Relaxed surfaces of VTcN4H4 (Pm)

Miller indices refer to the conventional cell with roughly a = 5.2 Å, b = 2.9 Å, c = 5.2 Å, beta = 90.5°. A slab's termination, or an adsorbate's site, needn't be the most stable one. Unless it was free, the lattice is the bulk crystal's, which may come from another functional.

A (001) slab (12 H, 12 N, 3 Tc and 3 V atoms), relaxed in r2SCAN+rVV10 with the first 12 atoms held:
30
Lattice="2.8547 0 0 0 5.0504 0 0 0 29.9009" pbc="T T F"
H 0 3.116 11.845
H 1.427 4.161 12.668
H 0 1.489 12.893
N 1.427 4.108 13.682
N 0 1.433 13.908
V 0 4.673 14.9
Tc 1.427 2.506 14.966
N 1.427 0.66 15.932
N 0 3.194 16.23
H 1.427 0.607 16.947
H 0 3.019 17.233
H 1.427 4.064 18.056
H 1.427 4.198 7.266
H 0 1.651 7.509
N 1.427 4.198 8.282
N 0 1.545 8.52
V 0 4.775 9.497
Tc 1.427 2.618 9.581
N 1.427 0.756 10.531
N 0 3.288 10.842
H 1.427 0.692 11.545
H 0 1.406 18.288
N 1.427 4.018 19.07
N 0 1.344 19.303
V 0 4.578 20.283
Tc 1.427 2.418 20.365
N 1.427 0.563 21.316
N 0 3.103 21.623
H 1.427 0.473 22.328
H 0 2.956 22.63
